Relaxed structures from a DFT study of the aqueous cleavage of the Si-Ge bond of Si(GeH3)(OH)2-GeH3 (a cluster model of SiGe) by F⁻; 3 further explicit waters

They can include metastable forms and fragments. Learned potentials proposed many of the starting structures.

The reactants' complex (1 F, 2 Ge, 14 H, 5 O and 1 Si atoms, charge -1, singlet), relaxed in B3LYP-D4 in a continuum of water:
23
pbc="F F F"
O -0.793 0.886 -1.077
Si 0.75 0.914 -0.514
O 1.494 -0.557 -0.587
Ge 1.986 2.36 -1.966
Ge 0.827 1.768 1.736
F -2.573 -0.545 -0.01
O 0.261 -2.675 0.479
O -1.875 -2.699 -1.308
O -1.517 -1.417 2.198
H -1.507 0.33 -0.62
H 1.061 -1.347 -0.15
H 3.473 2.431 -1.555
H 1.93 1.881 -3.435
H 1.428 3.8 -1.924
H 0.245 0.814 2.808
H 2.288 2.055 2.16
H 0.055 3.102 1.862
H -0.413 -2.819 -0.227
H -0.277 -2.286 1.21
H -2.196 -1.866 -0.864
H -1.629 -2.428 -2.205
H -1.961 -1.036 1.388
H -1.057 -0.665 2.602

The products' complex (1 F, 2 Ge, 14 H, 5 O and 1 Si atoms, charge -1, singlet), relaxed in B3LYP-D4 in a continuum of water:
23
pbc="F F F"
O -0.256 2.001 1.128
Si -1.368 0.798 0.947
O -0.83 -0.678 1.124
Ge -2.558 1.202 -1.082
Ge 1.604 -0.494 -2.016
F -2.492 1.131 2.112
O -1.472 -2.598 -0.588
O 2.247 1.331 1.927
O 1.607 -1.294 1.819
H 2.296 -1.588 -1.183
H 0.657 -1.08 1.54
H -3.154 2.63 -1.138
H -3.742 0.223 -1.259
H -1.659 1.046 -2.327
H 2.531 -0.083 -3.175
H 1.309 0.727 -1.135
H 0.291 -1.047 -2.595
H -1.235 -1.861 0.048
H -0.986 -2.38 -1.397
H 0.66 1.769 1.436
H 2.412 1.577 2.85
H 2.018 -1.674 1.027
H 2.121 0.344 1.939

An intermediate (1 F, 2 Ge, 14 H, 5 O and 1 Si atoms, charge -1, singlet), relaxed in B3LYP-D4 in a continuum of water:
23
pbc="F F F"
O -0.402 -0.605 -1.535
Si -0.478 -1.334 0.003
O -1.124 -2.883 0.176
Ge 0.432 -0.187 1.928
Ge -2.767 -0.373 0.306
F 1.132 -2.056 -0.297
O 2.097 2.232 -0.41
O 3.138 -0.284 -1.088
O -0.438 2.147 -1.479
H 0.426 -0.781 -2.013
H -0.459 -3.589 0.129
H -0.164 -0.778 3.235
H 1.972 -0.206 2.117
H 0.014 1.307 1.944
H -2.863 1.186 0.219
H -3.85 -0.844 -0.72
H -3.439 -0.678 1.685
H 1.167 2.254 -0.748
H 2.007 2.263 0.554
H 2.479 -0.935 -0.779
H 2.76 0.589 -0.836
H -1.137 2.391 -0.853
H -0.503 1.164 -1.54

An intermediate (1 F, 2 Ge, 14 H, 5 O and 1 Si atoms, charge -1, singlet), relaxed in B3LYP-D4 in a continuum of water:
23
pbc="F F F"
O 0.668 0.885 1.861
Si -0.876 0.919 1.347
O -1.332 -0.462 0.601
Ge -1.427 2.776 -0.036
Ge 0.419 -3.149 1.183
F -1.733 1.063 2.725
O 1.33 0.626 -2.176
O -1.187 -0.47 -2.168
O 2.421 -0.187 0.198
H 2.264 -1.148 0.278
H -0.856 -1.34 0.829
H -0.341 2.974 -1.111
H -1.516 4.068 0.801
H -2.778 2.557 -0.743
H 1.919 -2.895 0.663
H 0.318 -4.613 0.554
H 0.876 -3.644 2.631
H 0.415 0.248 -2.22
H 1.191 1.579 -2.065
H -1.337 -0.483 -1.195
H -1.856 0.139 -2.515
H 2.055 0.061 -0.69
H 1.364 0.496 1.249

A reactant or product on its own (2 Ge, 8 H, 2 O and 1 Si atoms, singlet), relaxed in B3LYP-D4 in a continuum of water:
13
pbc="F F F"
O -1.335 -1.035 1.15
Si -0.541 0.064 0.185
O -1.574 1.255 -0.349
Ge 1.015 1.164 1.622
Ge 0.428 -1.064 -1.697
H -1.884 -1.717 0.731
H -2.167 1.06 -1.092
H 0.29 1.842 2.804
H 2.03 0.153 2.19
H 1.793 2.245 0.845
H 1.19 -0.071 -2.6
H 1.421 -2.152 -1.238
H -0.665 -1.744 -2.552

A reactant or product on its own (1 F, 1 Ge, 5 H, 2 O and 1 Si atoms, singlet), relaxed in B3LYP-D4 in a continuum of water:
10
pbc="F F F"
O 0.537 -1.932 0.623
Si 0.707 -0.336 0.307
O 1.909 -0.325 -0.802
F 1.263 0.384 1.657
Ge -1.282 0.798 -0.342
H -0.15 -2.229 1.241
H 2.162 0.509 -1.227
H -1.829 0.169 -1.636
H -2.34 0.675 0.769
H -0.977 2.286 -0.59
